Relaxed structures from a DFT study of these cases:
- the reaction Hf(Me2amd)2* + H(Me2amd)(g) → Hf(Me2amd)3* + H* (on O) (Me2amd = N,N'-dimethylacetamidinate) at a top Hf atom (originally bonded to 5 O) on bare amorphous HfO2
- a top Hf atom (originally bonded to 5 O) carrying 2 Me2amd (the surface has 2 H on its O atoms; Me2amd = N,N'-dimethylacetamidinate) on bare amorphous HfO2
- a top Hf atom (originally bonded to 5 O) carrying 3 Me2amd (the surface has 3 H on its O atoms; Me2amd = N,N'-dimethylacetamidinate) on bare amorphous HfO2

They can include metastable forms and reference structures, such as a clean host or a free molecule. Learned potentials proposed many of the starting structures, and made any amorphous part.

A slab (C12H36Hf28N6O59), relaxed in r2SCAN+rVV10 with the first 49 atoms held:
141
Lattice="11.0452 0 0 -0.3012 10.8186 0 0 0 30" pbc="T T F"
H 3.936 6.808 6
O 4.147 7.473 6.655
H 0.503 1.544 7.021
H 2.618 3.776 7.005
O 1.034 0.885 7.479
O 1.971 3.436 7.627
H 6.892 8.544 7.691
O 1.544 9.102 7.87
O 9.528 8.735 8.066
Hf 3.057 7.979 8.209
H 4.377 10.627 8.22
O 2.018 6.307 8.3
O 4.565 9.685 8.312
O 6.901 8.257 8.61
Hf -0.088 9.996 8.559
O 10.165 4.413 8.75
Hf 2.333 1.742 8.914
O 4.261 1.958 8.916
Hf 1.026 4.792 8.981
H 6.879 6.044 8.958
O 9.872 0.572 9.287
O 6.962 5.309 9.578
O 7.571 2.533 9.751
Hf 8.725 8.243 9.782
O 1.72 0.124 9.932
Hf 5.617 9.168 10.042
O 1.548 3.061 10.13
Hf 8.717 4.309 10.109
O 3.958 7.954 10.117
Hf 5.618 2.347 10.356
O 9.403 6.454 10.389
O 10.53 9.066 10.431
O 5.564 0.263 10.567
Hf 8.797 1.012 10.78
O 7.66 9.826 10.836
O 0.983 5.385 10.872
O 5.046 4.194 10.951
O 6.887 7.56 10.973
O 9.74 2.813 11.216
Hf 6.206 5.764 11.69
O 1.466 8.172 11.661
Hf 0.733 10.249 11.7
Hf -0.152 6.857 11.828
Hf 0.517 3.438 11.92
O 7.726 4.499 11.956
O 4.279 2.079 12.061
O 6.846 1.814 12.203
Hf 3.387 7.977 12.179
O 5.192 9.052 12.168
O 9.925 0.16 12.279
O 0.978 1.467 12.355
O 4.176 6.097 12.375
O 2.818 10.275 12.476
Hf 5.105 0.281 12.634
O 10.339 5.022 12.608
Hf 7.346 8.712 12.733
Hf 3.985 3.977 12.763
O 9.341 8.108 12.76
O 2.031 4.053 13.19
O 6.738 6.871 13.413
Hf 7.497 3.114 13.588
O 6.633 10.43 13.605
O 5.793 4.366 13.721
O 0.481 9.854 13.701
O 0.33 6.924 13.872
Hf 10.735 1.009 13.976
O 10.958 3.08 14.169
O 3.204 8.343 14.156
O 8.743 1.633 14.371
O 4.411 0.427 14.548
O 8.509 4.689 14.641
Hf 10.52 5.207 14.609
Hf 10.225 8.496 14.691
Hf 2.353 10.012 14.684
O 3.749 3.354 14.808
O 7.952 8.624 14.903
O 1.514 1.103 15.059
Hf 1.806 3.056 15.143
Hf 7.637 6.452 15.139
O 6.361 2.392 15.247
H 4.135 6.16 15.151
Hf 7.715 10.727 15.231
O 9.695 10.42 15.389
O 9.586 6.776 15.681
H 2.648 6.726 15.813
Hf 5.262 4.047 15.923
O 0.918 8.855 15.947
O 0.854 4.683 16.011
C 3.661 6.449 16.107
Hf 5.161 0.99 16.319
O 6.436 5.611 16.384
H 4.197 7.34 16.437
H 1.235 8.108 16.478
H 9.854 2.322 16.678
O 3.243 10.481 16.716
O 6.78 0.003 16.754
N 3.613 5.356 17.07
O 2.241 2.853 17.212
O 4.874 2.663 17.338
H 10.973 1.146 17.378
H 3.201 2.776 17.431
H 2.629 10.427 17.453
C 10.251 1.936 17.625
H 8.798 4.732 17.67
Hf 1.391 4.621 18.052
H 5.394 7.164 18.081
H 9.409 1.475 18.157
H 3.06 8.055 18.234
H 10.543 8.992 18.235
N 10.482 5.769 18.297
H 8.443 6.345 18.284
N 1.321 6.895 18.312
N 10.859 3.012 18.355
C 4.018 5.521 18.36
C 9.088 5.472 18.42
C -0.014 6.932 18.518
C 5.124 6.42 18.824
C 2.15 7.959 18.829
H 1.646 8.931 18.796
C 10.31 8.182 18.933
H 6.015 5.813 19.005
H 9.233 8.038 18.956
N 3.339 4.772 19.192
H 8.857 5.033 19.401
C 10.893 3.078 19.664
H 4.852 6.906 19.762
H 2.456 7.785 19.872
H 10.634 8.5 19.927
N 0.696 4.019 20.098
H 9.019 2.264 20.328
H 10.371 1.147 20.414
C 10.083 2.191 20.566
H 4.832 4.277 20.588
C 3.783 4.586 20.553
H 3.18 3.805 21.011
H 3.68 5.494 21.16
C 0.592 4.577 21.423
H 1.24 5.451 21.491
H 10.228 2.44 21.614
H 10.619 4.914 21.66
H 0.904 3.883 22.215

A slab (C12H36Hf28N6O59), relaxed in r2SCAN+rVV10 with the first 49 atoms held:
141
Lattice="11.0452 0 0 -0.3012 10.8186 0 0 0 30" pbc="T T F"
H 3.936 6.808 6
O 4.147 7.473 6.655
H 0.503 1.544 7.021
H 2.618 3.776 7.005
O 1.034 0.885 7.479
O 1.971 3.436 7.627
H 6.892 8.544 7.691
O 1.544 9.102 7.87
O 9.528 8.735 8.066
Hf 3.057 7.979 8.209
H 4.377 10.627 8.22
O 2.018 6.307 8.3
O 4.565 9.685 8.312
O 6.901 8.257 8.61
Hf -0.088 9.996 8.559
O 10.165 4.413 8.75
Hf 2.333 1.742 8.914
O 4.261 1.958 8.916
Hf 1.026 4.792 8.981
H 6.879 6.044 8.958
O 9.872 0.572 9.287
O 6.962 5.309 9.578
O 7.571 2.533 9.751
Hf 8.725 8.243 9.782
O 1.72 0.124 9.932
Hf 5.617 9.168 10.042
O 1.548 3.061 10.13
Hf 8.717 4.309 10.109
O 3.958 7.954 10.117
Hf 5.618 2.347 10.356
O 9.403 6.454 10.389
O 10.53 9.066 10.431
O 5.564 0.263 10.567
Hf 8.797 1.012 10.78
O 7.66 9.826 10.836
O 0.983 5.385 10.872
O 5.046 4.194 10.951
O 6.887 7.56 10.973
O 9.74 2.813 11.216
Hf 6.206 5.764 11.69
O 1.466 8.172 11.661
Hf 0.733 10.249 11.7
Hf -0.152 6.857 11.828
Hf 0.517 3.438 11.92
O 7.726 4.499 11.956
O 4.279 2.079 12.061
O 6.846 1.814 12.203
Hf 3.387 7.977 12.179
O 5.192 9.052 12.168
O 9.923 0.16 12.28
O 0.977 1.467 12.355
O 4.176 6.097 12.376
O 2.818 10.275 12.476
Hf 5.105 0.281 12.633
O 10.339 5.021 12.609
Hf 7.346 8.713 12.733
Hf 3.985 3.978 12.762
O 9.341 8.108 12.76
O 2.031 4.053 13.19
O 6.738 6.871 13.413
Hf 7.497 3.114 13.588
O 6.632 10.431 13.606
O 5.793 4.366 13.721
O 0.481 9.854 13.701
O 0.329 6.924 13.872
Hf 10.734 1.009 13.977
O 10.957 3.08 14.169
O 3.205 8.343 14.156
O 8.742 1.633 14.374
O 4.41 0.428 14.548
O 8.507 4.689 14.643
Hf 10.519 5.207 14.609
Hf 10.225 8.496 14.691
Hf 2.353 10.012 14.684
O 3.749 3.358 14.809
O 7.952 8.625 14.903
O 1.514 1.103 15.059
Hf 1.805 3.056 15.142
Hf 7.636 6.452 15.14
O 6.361 2.393 15.248
H 4.135 6.164 15.154
Hf 7.715 10.727 15.232
O 9.695 10.42 15.391
O 9.585 6.776 15.682
H 2.645 6.724 15.813
Hf 5.264 4.046 15.923
O 0.919 8.855 15.946
O 0.85 4.679 16.012
C 3.657 6.451 16.109
Hf 5.159 0.989 16.319
O 6.434 5.613 16.385
H 4.19 7.344 16.441
H 1.236 8.107 16.475
H 9.805 2.297 16.739
O 3.242 10.479 16.717
O 6.778 0.002 16.753
N 3.61 5.357 17.072
O 2.244 2.851 17.21
H -0.025 1.169 17.348
O 4.874 2.663 17.338
H 3.205 2.776 17.427
H 2.627 10.424 17.452
C 10.273 1.913 17.654
H 8.799 4.711 17.656
Hf 1.392 4.616 18.053
H 5.391 7.165 18.081
H 9.491 1.396 18.222
H 3.045 8.054 18.239
H 10.541 8.984 18.225
N 10.476 5.756 18.291
H 8.435 6.321 18.276
N 1.31 6.889 18.31
N 10.872 3 18.375
C 4.015 5.522 18.361
C 9.084 5.451 18.408
C -0.026 6.922 18.509
C 5.119 6.424 18.826
C 2.133 7.956 18.829
H 1.626 8.926 18.794
H 9.212 8.028 18.904
C 10.29 8.17 18.911
H 6.009 5.818 19.014
N 3.338 4.772 19.193
H 8.854 5.007 19.388
C 10.9 3.087 19.683
H 4.842 6.914 19.76
H 2.434 7.784 19.874
H 10.587 8.482 19.916
N 0.699 4.037 20.105
H 9.029 2.261 20.342
H 10.399 1.172 20.492
C 10.089 2.214 20.599
H 4.829 4.27 20.591
C 3.782 4.586 20.555
H 3.172 3.812 21.016
H 3.686 5.498 21.159
C 0.584 4.627 21.415
H 1.24 5.497 21.469
H 10.212 2.504 21.64
H 10.612 4.978 21.633
H 0.882 3.95 22.227

A slab (C12H36Hf28N6O59), relaxed in r2SCAN+rVV10 with the first 49 atoms held:
141
Lattice="11.0452 0 0 -0.3012 10.8186 0 0 0 30" pbc="T T F"
H 3.936 6.808 6
O 4.147 7.473 6.655
H 0.503 1.544 7.021
H 2.618 3.776 7.005
O 1.034 0.885 7.479
O 1.971 3.436 7.627
H 6.892 8.544 7.691
O 1.544 9.102 7.87
O 9.528 8.735 8.066
Hf 3.057 7.979 8.209
H 4.377 10.627 8.22
O 2.018 6.307 8.3
O 4.565 9.685 8.312
O 6.901 8.257 8.61
Hf -0.088 9.996 8.559
O 10.165 4.413 8.75
Hf 2.333 1.742 8.914
O 4.261 1.958 8.916
Hf 1.026 4.792 8.981
H 6.879 6.044 8.958
O 9.872 0.572 9.287
O 6.962 5.309 9.578
O 7.571 2.533 9.751
Hf 8.725 8.243 9.782
O 1.72 0.124 9.932
Hf 5.617 9.168 10.042
O 1.548 3.061 10.13
Hf 8.717 4.309 10.109
O 3.958 7.954 10.117
Hf 5.618 2.347 10.356
O 9.403 6.454 10.389
O 10.53 9.066 10.431
O 5.564 0.263 10.567
Hf 8.797 1.012 10.78
O 7.66 9.826 10.836
O 0.983 5.385 10.872
O 5.046 4.194 10.951
O 6.887 7.56 10.973
O 9.74 2.813 11.216
Hf 6.206 5.764 11.69
O 1.466 8.172 11.661
Hf 0.733 10.249 11.7
Hf -0.152 6.857 11.828
Hf 0.517 3.438 11.92
O 7.726 4.499 11.956
O 4.279 2.079 12.061
O 6.846 1.814 12.203
Hf 3.387 7.977 12.179
O 5.192 9.052 12.168
O 9.93 0.159 12.273
O 0.979 1.47 12.356
O 4.176 6.098 12.376
O 2.818 10.275 12.479
Hf 5.108 0.281 12.633
O 10.342 5.022 12.607
Hf 7.347 8.708 12.734
Hf 3.989 3.976 12.767
O 9.341 8.105 12.762
O 2.034 4.054 13.193
O 6.741 6.87 13.418
Hf 7.493 3.117 13.587
O 6.636 10.425 13.605
O 5.794 4.371 13.723
O 0.477 9.854 13.698
O 0.326 6.926 13.872
Hf 10.732 1.011 13.974
O 10.955 3.083 14.175
O 3.204 8.341 14.159
O 8.736 1.627 14.352
O 4.419 0.421 14.546
O 8.516 4.697 14.628
Hf 10.528 5.208 14.607
Hf 10.226 8.497 14.695
Hf 2.352 10.014 14.681
O 3.759 3.346 14.813
O 7.96 8.621 14.909
O 1.51 1.101 15.054
Hf 1.809 3.052 15.142
H 4.153 6.064 15.13
Hf 7.649 6.451 15.145
Hf 7.715 10.729 15.23
O 6.366 2.403 15.255
O 9.696 10.424 15.391
O 9.598 6.766 15.713
H 2.654 6.643 15.754
Hf 5.263 4.057 15.943
O 0.916 8.851 15.931
O 0.87 4.708 16.011
C 3.665 6.387 16.072
Hf 5.159 1.001 16.317
O 6.47 5.601 16.404
H 4.191 7.298 16.359
H 1.206 8.084 16.449
H 9.374 3.191 16.47
O 3.221 10.52 16.722
O 6.468 10.817 16.746
H 9.672 1.538 17.006
N 3.622 5.343 17.093
O 2.282 2.847 17.171
C 9.553 2.575 17.351
O 4.891 2.669 17.356
H 3.239 2.785 17.413
H 2.563 10.566 17.421
H 5.415 7.184 17.949
H 8.637 2.619 17.959
Hf 1.364 4.578 18.041
H 2.949 8.132 17.968
N 10.721 3.035 18.053
H 8.572 5.343 18.101
H 10.567 8.928 18.133
N 1.262 6.9 18.203
C 3.964 5.645 18.381
H 9.159 7.941 18.544
C -0.021 6.89 18.592
C 2.09 8.008 18.628
H 1.544 8.958 18.619
N 10.565 5.669 18.749
C 5.073 6.573 18.777
C 10.204 8.134 18.785
H 11.017 0.297 18.993
C 9.177 5.389 19.017
C 0.115 2.422 19.129
H 5.924 5.968 19.103
N 3.225 5.024 19.264
H 9.524 1.085 19.469
H 9.103 4.419 19.507
C 10.606 1.111 19.601
H 4.778 7.209 19.611
H 2.47 7.864 19.65
N 1.129 3.07 19.708
H 8.729 6.134 19.682
H 10.252 8.486 19.82
H 3.07 2.601 20.303
H 1.956 1.252 20.43
H 10.843 0.918 20.645
C 2.042 2.336 20.558
C 3.473 5.179 20.681
H 4.386 4.661 20.996
H 3.571 6.231 20.969
H 2.637 4.759 21.234
H 1.896 2.555 21.623

A slab (C12H36Hf28N6O59), relaxed in r2SCAN+rVV10 with the first 49 atoms held:
141
Lattice="11.0452 0 0 -0.3012 10.8186 0 0 0 30" pbc="T T F"
H 3.936 6.808 6
O 4.147 7.473 6.655
H 0.503 1.544 7.021
H 2.618 3.776 7.005
O 1.034 0.885 7.479
O 1.971 3.436 7.627
H 6.892 8.544 7.691
O 1.544 9.102 7.87
O 9.528 8.735 8.066
Hf 3.057 7.979 8.209
H 4.377 10.627 8.22
O 2.018 6.307 8.3
O 4.565 9.685 8.312
O 6.901 8.257 8.61
Hf -0.088 9.996 8.559
O 10.165 4.413 8.75
Hf 2.333 1.742 8.914
O 4.261 1.958 8.916
Hf 1.026 4.792 8.981
H 6.879 6.044 8.958
O 9.872 0.572 9.287
O 6.962 5.309 9.578
O 7.571 2.533 9.751
Hf 8.725 8.243 9.782
O 1.72 0.124 9.932
Hf 5.617 9.168 10.042
O 1.548 3.061 10.13
Hf 8.717 4.309 10.109
O 3.958 7.954 10.117
Hf 5.618 2.347 10.356
O 9.403 6.454 10.389
O 10.53 9.066 10.431
O 5.564 0.263 10.567
Hf 8.797 1.012 10.78
O 7.66 9.826 10.836
O 0.983 5.385 10.872
O 5.046 4.194 10.951
O 6.887 7.56 10.973
O 9.74 2.813 11.216
Hf 6.206 5.764 11.69
O 1.466 8.172 11.661
Hf 0.733 10.249 11.7
Hf -0.152 6.857 11.828
Hf 0.517 3.438 11.92
O 7.726 4.499 11.956
O 4.279 2.079 12.061
O 6.846 1.814 12.203
Hf 3.387 7.977 12.179
O 5.192 9.052 12.168
O 9.917 0.164 12.277
O 0.977 1.458 12.333
O 4.193 6.094 12.378
O 2.826 10.264 12.483
Hf 5.107 0.285 12.638
O 10.329 5.024 12.627
Hf 7.346 8.721 12.733
Hf 4.004 3.995 12.765
O 9.337 8.121 12.752
O 2.059 4.009 13.151
O 6.749 6.865 13.41
Hf 7.565 3.107 13.535
O 6.63 10.448 13.596
O 5.845 4.303 13.693
O 0.476 9.858 13.694
O 0.295 6.915 13.893
Hf 10.752 1.012 13.971
O 10.951 3.085 14.124
O 3.184 8.319 14.167
O 8.776 1.65 14.368
O 4.398 0.444 14.563
O 8.422 4.717 14.694
Hf 10.451 5.205 14.654
Hf 10.202 8.502 14.689
Hf 2.34 10.002 14.676
O 3.741 3.662 14.891
O 7.919 8.651 14.893
O 1.536 1.128 15.024
Hf 1.807 3.104 15.116
O 6.401 2.288 15.193
Hf 7.572 6.508 15.177
Hf 7.703 10.768 15.227
O 9.681 10.429 15.382
O 9.533 6.809 15.688
Hf 5.433 3.946 15.836
H 2.747 6.636 15.933
O 0.902 8.853 15.933
O 0.765 4.606 16.016
H 1.311 8.051 16.282
Hf 5.125 0.922 16.36
O 6.249 5.702 16.354
H 4.275 6.88 16.749
O 3.206 10.452 16.735
O 6.465 10.789 16.759
C 3.206 6.724 16.92
O 2.257 2.852 17.119
O 4.905 2.662 17.283
H 8.634 3.067 17.314
H 0.695 0.814 17.375
H 3.19 2.841 17.414
H 2.831 7.643 17.395
H 2.561 10.41 17.447
N 2.908 5.543 17.693
H 7.692 4.432 17.929
N 9.802 4.675 17.915
C 8.621 3.867 18.061
Hf 1.006 4.287 18.167
H 10.313 0.446 18.341
C 0.274 0.887 18.378
C 9.898 5.903 18.406
H 7.791 6.374 18.436
H 0.205 8.428 18.352
N 0.114 6.312 18.525
H 8.88 7.778 18.475
H 5.136 6.621 18.691
N 0.259 2.266 18.792
C 8.735 6.754 18.824
C 3.459 5.283 18.871
H 0.878 0.248 19.043
H 8.575 3.385 19.049
C 0.431 7.615 19.056
H 1.501 7.655 19.27
C 4.71 5.917 19.402
N 2.769 4.372 19.547
H 5.452 5.141 19.611
H 8.661 6.79 19.915
C 10.935 2.617 20.024
H -0.096 7.834 19.994
N 0.053 3.905 20.237
H 4.509 6.432 20.345
H 9.575 1.072 20.61
H 4.123 3.149 20.608
C 3.253 3.8 20.773
C 10.42 1.626 21.025
H 0.152 0.889 21.25
H 2.461 3.192 21.212
H -0.15 5.642 21.325
C 10.715 4.572 21.447
H 3.542 4.556 21.516
H 9.651 4.445 21.692
H 10.115 2.103 21.954
H 0.249 4.246 22.323

A slab (C12H36Hf28N6O59), relaxed in r2SCAN+rVV10 with the first 49 atoms held:
141
Lattice="11.0452 0 0 -0.3012 10.8186 0 0 0 30" pbc="T T F"
H 3.936 6.808 6
O 4.147 7.473 6.655
H 0.503 1.544 7.021
H 2.618 3.776 7.005
O 1.034 0.885 7.479
O 1.971 3.436 7.627
H 6.892 8.544 7.691
O 1.544 9.102 7.87
O 9.528 8.735 8.066
Hf 3.057 7.979 8.209
H 4.377 10.627 8.22
O 2.018 6.307 8.3
O 4.565 9.685 8.312
O 6.901 8.257 8.61
Hf -0.088 9.996 8.559
O 10.165 4.413 8.75
Hf 2.333 1.742 8.914
O 4.261 1.958 8.916
Hf 1.026 4.792 8.981
H 6.879 6.044 8.958
O 9.872 0.572 9.287
O 6.962 5.309 9.578
O 7.571 2.533 9.751
Hf 8.725 8.243 9.782
O 1.72 0.124 9.932
Hf 5.617 9.168 10.042
O 1.548 3.061 10.13
Hf 8.717 4.309 10.109
O 3.958 7.954 10.117
Hf 5.618 2.347 10.356
O 9.403 6.454 10.389
O 10.53 9.066 10.431
O 5.564 0.263 10.567
Hf 8.797 1.012 10.78
O 7.66 9.826 10.836
O 0.983 5.385 10.872
O 5.046 4.194 10.951
O 6.887 7.56 10.973
O 9.74 2.813 11.216
Hf 6.206 5.764 11.69
O 1.466 8.172 11.661
Hf 0.733 10.249 11.7
Hf -0.152 6.857 11.828
Hf 0.517 3.438 11.92
O 7.726 4.499 11.956
O 4.279 2.079 12.061
O 6.846 1.814 12.203
Hf 3.387 7.977 12.179
O 5.192 9.052 12.168
O 9.969 0.213 12.274
O 1.02 1.499 12.377
O 4.172 6.132 12.387
O 10.344 5.02 12.629
O 2.826 10.173 12.582
Hf 5.156 0.304 12.655
O 9.338 8.157 12.714
Hf 7.355 8.713 12.735
Hf 4 3.938 12.763
O 2.06 4.099 13.203
O 6.734 6.873 13.413
Hf 7.469 3.119 13.612
O 6.675 10.465 13.551
O 5.759 4.365 13.739
O 0.468 9.919 13.709
O 0.255 6.981 13.858
Hf 10.799 1.08 14.009
O 8.818 1.711 14.339
O -0.01 3.143 14.291
O 3.102 8.199 14.285
O 4.454 0.232 14.56
O 3.834 2.962 14.628
Hf 10.462 5.237 14.637
O 8.421 4.706 14.674
Hf 10.159 8.522 14.676
H 2.841 7.443 14.824
Hf 2.271 10.158 14.752
O 7.94 8.674 14.865
O 1.623 1.182 15.11
O 6.38 2.213 15.151
Hf 1.937 3.269 15.199
Hf 7.519 6.435 15.177
Hf 7.73 10.816 15.187
O 9.694 10.481 15.38
O 9.492 6.809 15.685
O 1.054 5.103 15.755
O 0.876 8.931 15.902
Hf 5.079 3.945 15.954
Hf 5.231 0.892 16.311
O 6.195 5.61 16.333
O 3.26 4.478 16.548
H 1.027 8.245 16.576
O 3.269 10.401 16.732
O 6.559 10.751 16.761
H 8.206 3.782 17.099
O 5.015 2.518 17.346
N 1.099 2.944 17.439
H 10.434 0.887 17.496
N 10.252 4.181 17.514
H 2.749 10.273 17.527
C 10.786 3 17.63
H 1.508 0.877 17.669
Hf 1.635 5.158 17.737
H 8.969 1.853 17.777
C 8.837 4.32 17.814
H 8.561 5.372 17.758
H 4.883 6.708 17.838
C 10.03 1.761 18.008
H 2.86 1.992 17.996
N 2.848 7.027 18.031
C 1.785 1.841 18.105
N 0.646 7.182 18.082
H 4.453 8.394 18.083
H 9.634 7.074 18.248
H 10.258 8.715 18.32
C 4.209 7.368 18.38
C 1.81 7.674 18.526
C 10.451 7.679 18.632
H 8.585 3.964 18.819
H 5.065 4.618 18.932
H 10.115 1.583 19.086
H 1.562 1.83 19.18
H 1.204 9.612 19.203
N 3.054 4.443 19.409
H 4.409 7.256 19.454
C 1.89 8.813 19.496
H 2.903 9.202 19.583
C 4.442 4.24 19.741
H 10.422 7.646 19.729
H 4.7 3.181 19.854
N 0.925 4.787 19.853
H 9.982 5.268 20.159
C 2.11 4.4 20.324
H 1.57 8.473 20.486
C 10.779 4.717 20.654
H 4.732 4.775 20.654
H 10.415 3.687 20.797
C 2.319 3.965 21.747
H -0.134 5.155 21.651
H 3.257 3.427 21.863
H 1.498 3.326 22.074
H 2.337 4.832 22.413

A slab (C12H36Hf28N6O59), relaxed in r2SCAN+rVV10 with the first 49 atoms held:
141
Lattice="11.0452 0 0 -0.3012 10.8186 0 0 0 30" pbc="T T F"
H 3.936 6.808 6
O 4.147 7.473 6.655
H 0.503 1.544 7.021
H 2.618 3.776 7.005
O 1.034 0.885 7.479
O 1.971 3.436 7.627
H 6.892 8.544 7.691
O 1.544 9.102 7.87
O 9.528 8.735 8.066
Hf 3.057 7.979 8.209
H 4.377 10.627 8.22
O 2.018 6.307 8.3
O 4.565 9.685 8.312
O 6.901 8.257 8.61
Hf -0.088 9.996 8.559
O 10.165 4.413 8.75
Hf 2.333 1.742 8.914
O 4.261 1.958 8.916
Hf 1.026 4.792 8.981
H 6.879 6.044 8.958
O 9.872 0.572 9.287
O 6.962 5.309 9.578
O 7.571 2.533 9.751
Hf 8.725 8.243 9.782
O 1.72 0.124 9.932
Hf 5.617 9.168 10.042
O 1.548 3.061 10.13
Hf 8.717 4.309 10.109
O 3.958 7.954 10.117
Hf 5.618 2.347 10.356
O 9.403 6.454 10.389
O 10.53 9.066 10.431
O 5.564 0.263 10.567
Hf 8.797 1.012 10.78
O 7.66 9.826 10.836
O 0.983 5.385 10.872
O 5.046 4.194 10.951
O 6.887 7.56 10.973
O 9.74 2.813 11.216
Hf 6.206 5.764 11.69
O 1.466 8.172 11.661
Hf 0.733 10.249 11.7
Hf -0.152 6.857 11.828
Hf 0.517 3.438 11.92
O 7.726 4.499 11.956
O 4.279 2.079 12.061
O 6.846 1.814 12.203
Hf 3.387 7.977 12.179
O 5.192 9.052 12.168
O 9.845 0.181 12.33
O 0.939 1.412 12.322
O 4.157 6.128 12.326
O 10.368 5.025 12.633
O 2.841 10.172 12.599
Hf 5.129 0.312 12.69
Hf 4.007 4.059 12.724
Hf 7.362 8.722 12.734
O 9.346 8.11 12.757
O 2.107 3.74 13.114
O 6.747 6.871 13.405
Hf 7.51 3.094 13.576
O 5.825 4.355 13.645
O 6.632 10.435 13.594
O 0.449 9.875 13.7
O 0.313 6.916 13.891
Hf 10.735 1.042 14.001
O -0.063 3.084 14.124
O 3.13 8.202 14.276
O 8.731 1.669 14.451
O 4.403 0.373 14.614
O 8.471 4.692 14.686
Hf 10.519 5.176 14.663
Hf 10.193 8.5 14.707
O 3.592 4.54 14.782
H 2.871 7.442 14.812
Hf 2.265 10.159 14.767
O 7.933 8.626 14.909
O 6.176 2.342 15.024
O 1.567 1.162 15.069
Hf 1.999 3.218 15.133
Hf 7.595 6.461 15.159
Hf 7.663 10.766 15.25
O 9.661 10.441 15.417
Hf 5.248 4.009 15.747
O 9.565 6.773 15.737
O 0.9 8.872 15.873
O 0.876 4.572 15.989
O 6.23 5.689 16.292
O 3.638 2.641 16.358
Hf 4.934 1.046 16.495
O 6.73 0.147 16.739
O 3.131 10.331 16.73
H 0.899 8.751 16.846
H 0.595 1.125 17.387
H 6.808 2.801 17.523
O 5.849 2.892 17.487
H 3.099 5.611 17.468
H 4.552 6.603 17.617
H 0.724 5.535 17.916
C 3.632 6.315 18.12
C 0.757 1.429 18.422
H 1.182 2.444 18.403
N 2.824 7.49 18.373
H 6.681 8.404 18.404
H 9.914 7.989 18.48
C 1.527 7.359 18.624
N 0.906 8.542 18.577
Hf 2.839 9.716 18.586
H 10.252 9.71 18.679
N 4.576 0.717 18.896
H 10.824 1.489 18.915
C 0.863 6.05 18.878
H 3.903 5.777 19.039
C 10.573 8.71 18.975
N 1.639 0.481 19.053
H 3.564 2.52 19.115
N 5.009 9.45 19.116
C 6.029 8.441 19.286
C 5.27 10.716 19.329
H -0.105 6.172 19.357
H 5.564 7.466 19.397
H 7.383 10.768 19.423
H 1.5 5.412 19.492
C 4.315 1.941 19.65
H 5.195 2.575 19.741
H 6.91 1.475 19.881
C 6.839 0.393 19.952
H 10.436 8.619 20.061
H 6.653 8.625 20.165
C 1.738 0.342 20.361
H 3.932 1.701 20.649
N 2.302 10.202 20.711
H 6.901 0.099 21.003
H 0.938 2.217 21.009
C 0.959 1.176 21.333
H 10.967 0.831 21.375
H 3.377 9.128 22.111
C 2.645 9.937 22.083
H 1.374 1.123 22.337
H 3.1 10.802 22.586
H 1.785 9.619 22.686
